Relaxed point defects in Zr5Al3N (P63/mcm)

Each is one defect in a periodic cell, named by the atoms that it adds and removes. Nearby atoms may have rearranged, and its site needn't be the most stable one. Unless it was free, the lattice is the bulk crystal's, which may come from another functional.

One interstitial He atom (Al6HeN2Zr10), relaxed in r2SCAN with the lattice free:
19
Lattice="0.0096 -0.0216 -5.7841 -4.0729 -7.0924 -0.0223 -8.2008 0.032 0.018" pbc="T T T"
He -10.223 -5.638 -5.659
Zr -8.23 -4.681 -5.709
Zr -4.179 -2.528 -5.699
N -0.064 -0.062 -5.708
Al -3.431 -0.064 -4.386
Zr -5.093 -5.575 -4.325
Zr -1.016 -1.658 -4.278
Al -6.642 -2.92 -4.218
Zr -6.48 -0.088 -4.15
Al -2.529 -4.161 -3.944
Zr -8.242 -4.889 -2.826
Zr -4.268 -2.337 -2.822
N -0.114 -0.098 -2.822
Zr -3.32 -5.609 -1.496
Al -1.764 -2.964 -1.491
Al -5.837 -4.304 -1.411
Al -4.909 -0.114 -1.356
Zr -1.936 -0.082 -1.398
Zr -7.374 -1.64 -1.309

One interstitial O atom (Al24N8OZr40), relaxed in r2SCAN with the lattice free:
73
Lattice="-8.1825 0.017 5.7077 -16.3814 0.0051 -0.0246 0.0043 -14.1735 -0.0348" pbc="T T T"
Zr -12.747 -11.657 0.003
Zr -16.03 -9.745 0.012
N -12.301 -7.099 -0.034
Zr -8.234 -4.727 -0.001
Zr -4.041 -2.382 -0.002
N -8.207 -0.041 -0.002
O -15.095 -11.955 0.393
Al -11.565 -14.13 1.194
Al -2.37 -9.975 1.233
Al -10.657 -9.977 1.255
Zr -4.972 -8.668 1.341
Al -15.629 -7.113 1.275
Al -14.725 -2.828 1.342
Zr -14.569 -14.088 1.378
Zr -17.219 -12.573 1.367
Zr -9.106 -12.603 1.391
Al -6.505 -11.285 1.405
Zr -13.197 -8.641 1.409
Zr -10.45 -7.094 1.402
Al -7.378 -7.087 1.421
Zr -2.259 -7.09 1.441
Zr -13.204 -5.5 1.416
Zr -5.003 -5.511 1.421
Al -6.54 -2.886 1.394
Zr -17.291 -1.595 1.396
Zr -9.131 -1.589 1.397
Zr -6.359 -0.016 1.386
Al -3.275 -0.02 1.437
Al -10.625 -4.229 1.52
Al -2.442 -4.226 1.526
Al -14.657 -11.178 2.047
N -16.374 -14.152 2.813
Zr -12.108 -11.881 2.827
Zr -20.346 -11.833 2.804
Zr -8.325 -9.427 2.814
N -12.277 -7.088 2.837
N -4.085 -7.084 2.833
Zr -16.288 -4.751 2.79
Zr -12.344 -2.291 2.805
N -8.207 -0.019 2.819
Zr -16.568 -9.385 2.88
Zr -8.152 -4.801 2.883
Zr -4.133 -2.353 2.865
Al -5.751 -9.927 3.83
Zr -7.264 -12.61 4.12
Al -9.866 -2.854 4.139
Zr -19.576 -8.657 4.232
Zr -11.363 -8.668 4.223
Zr -22.306 -7.092 4.239
Al -18.005 -2.886 4.163
Zr -18.203 -0.004 4.234
Zr -15.493 -12.587 4.336
Al -9.835 -11.282 4.295
Al -13.93 -9.961 4.302
Zr -14.115 -7.072 4.259
Al -17.197 -7.021 4.262
Zr -19.577 -5.489 4.273
Zr -11.349 -5.517 4.285
Al -22.138 -4.226 4.289
Al -13.921 -4.21 4.309
Zr -15.464 -1.582 4.259
Zr -7.268 -1.569 4.273
Al -21.207 -0.003 4.278
Al -13.094 -0.012 4.299
Zr -10.017 0.013 4.281
Al -18.139 -11.293 4.474
Al -8.915 -7.17 4.45
Zr -12.256 -11.868 5.664
Zr -16.351 -9.353 5.671
N -12.268 -7.067 5.683
Zr -8.267 -4.632 5.69
Zr -20.406 -2.421 5.669
N -8.224 -0.049 5.691

One interstitial F atom (Al24FN8Zr40), relaxed in r2SCAN with the lattice free:
73
Lattice="-8.203 -0.0071 5.7001 -16.4157 -0.0107 -0.0107 -0.0094 -14.2368 0.0069" pbc="T T T"
Zr -4.061 -11.767 0.016
N -12.293 -7.139 0
N -4.084 -7.13 0.006
Zr -8.231 -4.679 -0.002
Zr -12.325 -2.506 -0.007
N -8.206 -0.025 0.002
Al -14.649 -11.223 0.941
Al -15.62 -7.095 1.244
Al -7.424 -7.171 1.272
Al -11.525 -0.027 1.272
Al -3.302 -0.035 1.271
Zr -17.347 -12.692 1.36
Zr -13.202 -8.709 1.442
Zr -5.014 -8.725 1.43
Zr -10.464 -7.125 1.445
Zr -2.26 -7.141 1.444
Zr -5.006 -5.561 1.411
Zr -13.218 -5.547 1.396
Al -6.524 -2.896 1.427
Zr -17.334 -1.643 1.389
Zr -9.115 -1.609 1.389
Zr -14.611 -0.08 1.354
Zr -9.134 -12.668 1.451
Al -6.55 -11.372 1.519
Al -2.424 -4.287 1.536
Al -10.664 -4.238 1.516
Al -14.768 -2.927 1.496
Zr -6.363 -0.027 1.485
Al -10.63 -9.994 1.567
Al -2.448 -10.023 1.592
F -14.532 -12.415 2.537
N -16.413 -14.244 2.805
Zr -12.38 -11.958 2.805
Zr -16.304 -9.349 2.777
Zr -8.166 -4.861 2.795
Zr -4.102 -2.308 2.83
N -8.201 -0.033 2.83
Zr -4.111 -12.028 2.854
Zr -8.164 -9.401 2.893
N -20.51 -7.162 2.85
N -12.301 -7.117 2.854
Zr -16.405 -4.888 2.869
Zr -12.343 -2.233 2.853
Al -17.994 -11.348 4.018
Al -9.884 -11.398 4.149
Al -9.84 -2.908 4.124
Zr -22.329 -7.153 4.241
Zr -14.122 -7.119 4.245
Al -22.162 -4.288 4.188
Al -13.961 -4.243 4.213
Al -18.064 -2.889 4.194
Zr -18.224 -0.021 4.225
Zr -10.022 -0.03 4.246
Zr -7.283 -12.684 4.26
Al -22.16 -10.058 4.253
Al -13.941 -9.952 4.33
Zr -19.576 -8.73 4.302
Zr -11.38 -8.707 4.298
Zr -19.588 -5.568 4.277
Zr -11.386 -5.539 4.284
Zr -15.476 -1.601 4.25
Zr -7.274 -1.626 4.252
Al -17.181 -7.168 4.42
Al -8.992 -7.086 4.364
Al -21.275 -0.048 4.386
Zr -15.494 -12.696 4.481
Al -13.022 -0.062 4.557
Zr -20.264 -11.811 5.625
Zr -16.455 -9.666 5.684
Zr -8.37 -9.535 5.686
Zr -8.216 -4.645 5.682
Zr -12.212 -2.551 5.694
N -8.205 -0.054 5.67

One interstitial H atom (Al24HN8Zr40), relaxed in r2SCAN with the lattice free:
73
Lattice="-8.2121 0.0013 5.6905 -16.4086 0.0004 0.0149 0.0002 -14.2221 -0.0012" pbc="T T T"
Zr -4.1 -11.967 0.041
N -4.104 -7.097 0.008
Zr -8.242 -4.839 0.012
Zr -12.273 -2.277 0.026
Al -10.65 -10.007 1.233
Al -14.765 -2.869 1.331
Al -6.554 -2.868 1.312
Zr -14.586 -14.216 1.409
Zr -6.382 -14.216 1.398
Zr -9.129 -12.633 1.441
Al -14.761 -11.348 1.371
Al -6.563 -11.327 1.386
Al -2.438 -9.974 1.372
Zr -13.234 -8.69 1.419
Zr -5.018 -8.689 1.428
Zr -10.489 -7.112 1.406
Zr -2.28 -7.101 1.404
Zr -5.027 -5.515 1.445
Al -10.652 -4.241 1.424
Al -2.458 -4.227 1.379
Zr -17.332 -1.581 1.441
Zr -9.124 -1.581 1.434
Al -11.525 -14.211 1.543
Zr -17.329 -12.634 1.453
Zr -13.232 -5.524 1.453
Al -15.628 -7.105 1.554
Al -7.421 -7.105 1.565
Al -3.319 -0.02 1.561
N -8.213 -14.214 2.843
Zr -12.287 -11.748 2.848
Zr -8.297 -9.568 2.832
N -4.112 -7.097 2.846
Zr -16.392 -4.645 2.848
Zr -4.147 -2.469 2.847
N -16.413 -14.215 2.854
Zr -20.497 -11.77 2.861
Zr -16.39 -9.563 2.869
N -12.321 -7.128 2.855
Zr -8.157 -4.644 2.854
Zr -12.356 -2.445 2.851
H -12.54 -9.772 3.004
Al -13.104 -14.203 4.15
Al -17.211 -7.095 4.138
Al -9.003 -7.1 4.144
Zr -7.297 -1.577 4.248
Al -21.309 -0.013 4.158
Zr -18.244 -14.217 4.304
Zr -10.042 -14.217 4.291
Zr -15.498 -12.628 4.263
Zr -7.299 -12.63 4.255
Al -22.201 -9.973 4.28
Zr -19.615 -8.684 4.261
Zr -11.397 -8.688 4.28
Zr -22.353 -7.101 4.299
Zr -14.149 -7.102 4.304
Zr -19.604 -5.513 4.275
Zr -11.401 -5.521 4.266
Al -18.073 -2.867 4.311
Al -9.868 -2.869 4.287
Zr -15.503 -1.576 4.255
Al -18.065 -11.33 4.36
Al -9.871 -11.346 4.377
Al -13.981 -10.018 4.435
Al -22.17 -4.227 4.4
Al -13.978 -4.236 4.37
N -16.418 -14.211 5.694
N -8.217 -14.219 5.686
Zr -20.56 -11.951 5.668
Zr -24.612 -9.371 5.704
Zr -16.407 -9.337 5.693
N -20.527 -7.1 5.7
Zr -8.248 -4.831 5.688
Zr -12.29 -2.265 5.673

One interstitial Li atom (Al24LiN8Zr40), relaxed in r2SCAN with the lattice free:
73
Lattice="-8.206 0.0115 -5.6986 16.4143 -0.022 -0.0096 0.0191 -14.2711 0.0007" pbc="T T T"
Zr -3.997 -11.725 -5.665
N 4.133 -7.095 -5.697
Zr 4.139 -2.51 -5.691
Zr -0.351 -9.562 -5.596
Al -3.291 -0.052 -4.607
Zr -5.007 -8.534 -4.492
Al 0.804 -7.109 -4.475
Al 4.92 -14.264 -4.383
Al 9.867 -11.426 -4.389
Al 8.984 -7.111 -4.404
Zr -0.907 -12.679 -4.303
Zr 7.324 -12.669 -4.313
Al 1.663 -11.326 -4.256
Zr 5.965 -7.104 -4.263
Zr -5.011 -5.458 -4.302
Zr 3.204 -5.517 -4.322
Zr -0.884 -1.572 -4.309
Zr 7.305 -1.581 -4.303
Zr 10.043 -0.015 -4.292
Zr 1.86 -14.234 -4.244
Al 5.814 -9.996 -4.155
Zr 3.235 -8.67 -4.18
Zr -2.257 -7.089 -4.243
Al -2.422 -4.195 -4.225
Al 5.787 -4.243 -4.207
Al 1.673 -2.853 -4.19
Al 9.877 -2.873 -4.205
Al -2.569 -10.033 -3.925
N 8.261 -14.265 -2.872
N 0.037 -14.247 -2.866
Zr 4.098 -11.955 -2.88
Zr 0.043 -9.314 -2.855
N -4.103 -7.086 -2.864
N 4.14 -7.084 -2.851
Zr 0.003 -4.863 -2.875
Zr 8.219 -4.825 -2.853
Zr 4.138 -2.278 -2.856
Zr -4.078 -2.187 -2.867
Zr -4.02 -12.389 -2.848
Li 11.274 -10.269 -2.785
Zr 8.342 -9.439 -2.797
Al -1.608 -11.351 -1.578
Al 6.567 -11.399 -1.587
Zr 6.432 -14.258 -1.493
Zr 9.177 -12.659 -1.453
Al 2.473 -10.003 -1.467
Zr 2.268 -7.087 -1.493
Zr 10.507 -7.146 -1.492
Al 2.443 -4.232 -1.54
Al 10.691 -4.229 -1.546
Al -1.637 -2.865 -1.534
Al 6.579 -2.864 -1.483
Zr -1.778 -14.257 -1.445
Zr 0.965 -12.65 -1.432
Zr 5.05 -8.7 -1.438
Zr 13.209 -8.694 -1.352
Zr 5.039 -5.507 -1.436
Zr 13.245 -5.526 -1.44
Zr 0.938 -1.559 -1.426
Zr 9.141 -1.578 -1.421
Al 3.377 -14.237 -1.327
Al -0.791 -7.082 -1.27
Al 7.453 -7.108 -1.318
Al 11.543 -0.077 -1.137
Al 10.426 -9.978 -0.759
N 0.032 -14.247 -0.016
N 8.242 -14.246 -0.025
Zr 12.451 -11.804 -0.05
Zr 16.376 -9.582 -0.03
N 4.137 -7.045 -0.04
Zr 0.011 -4.619 -0.007
Zr 8.264 -4.628 -0.018
Zr 4.084 -2.496 -0.041

One interstitial B atom (Al24BN8Zr40), relaxed in r2SCAN with the lattice free:
73
Lattice="-8.2232 0.0309 -5.6897 16.4472 -0.043 -0.0017 0.0372 -14.2089 0.0165" pbc="T T T"
Zr -4.112 -11.795 -5.666
Zr 4.151 -11.812 -5.658
B -6.167 -10.684 -5.668
Zr 8.253 -9.568 -5.666
Zr -0.012 -9.55 -5.675
Zr 0.007 -4.64 -5.666
Zr -4.06 -2.454 -5.665
Zr 4.095 -2.511 -5.683
N -0.005 -0.029 -5.656
N 8.287 -14.201 -5.641
Al 0.783 -7.1 -4.365
Al 9.002 -7.134 -4.375
Al 4.914 -0.081 -4.4
Zr -5.076 -8.76 -4.307
Zr 3.198 -8.694 -4.31
Zr -5.03 -5.551 -4.272
Zr 3.184 -5.536 -4.268
Al 9.882 -2.921 -4.251
Zr -0.91 -1.602 -4.26
Zr 7.314 -1.624 -4.26
Al -3.316 -0.012 -4.345
Zr 7.318 -12.665 -4.231
Zr -0.878 -12.64 -4.216
Al 1.691 -11.335 -4.176
Al -2.47 -9.999 -4.235
Al 5.784 -9.998 -4.205
Zr -2.307 -7.134 -4.237
Zr 5.935 -7.127 -4.236
Al -2.449 -4.27 -4.173
Al 5.758 -4.256 -4.169
Al 1.662 -2.88 -4.175
Zr 10.064 -0.054 -4.213
Zr 1.837 -0.016 -4.203
Al 9.884 -11.375 -3.794
Zr 4.215 -12.034 -2.867
Zr -0.081 -9.384 -2.871
Zr 8.227 -4.87 -2.853
Zr 12.447 -12.011 -2.771
Zr 8.146 -9.356 -2.775
N 12.314 -7.186 -2.844
N 4.109 -7.12 -2.847
Zr 0.014 -4.837 -2.809
Zr 4.103 -2.313 -2.809
Zr 12.31 -2.348 -2.85
N 8.218 -0.063 -2.813
N 0.011 0 -2.818
Al 2.484 -10.008 -1.828
Al 10.672 -10.057 -1.465
Zr 10.489 -7.167 -1.458
Al 10.665 -4.305 -1.482
Al -1.673 -2.871 -1.484
Al 6.571 -2.928 -1.494
Al -1.614 -11.351 -1.406
Al 6.579 -11.395 -1.44
Zr 13.24 -8.754 -1.428
Zr 5.048 -8.725 -1.414
Zr 2.263 -7.126 -1.448
Zr 5.014 -5.558 -1.4
Zr 13.236 -5.583 -1.4
Al 2.445 -4.26 -1.414
Zr 0.91 -1.591 -1.386
Zr 9.144 -1.648 -1.392
Zr 6.391 -0.056 -1.425
Zr -1.815 -0.008 -1.421
Zr 9.165 -12.7 -1.332
Zr 0.99 -12.595 -1.346
Al -0.806 -7.131 -1.314
Al 7.415 -7.1 -1.259
Al 3.326 -0.051 -1.285
Al 11.543 -0.084 -1.295
N 4.078 -7.188 -0.002
N 12.331 -7.156 -0.004
Zr 16.389 -4.732 0.002
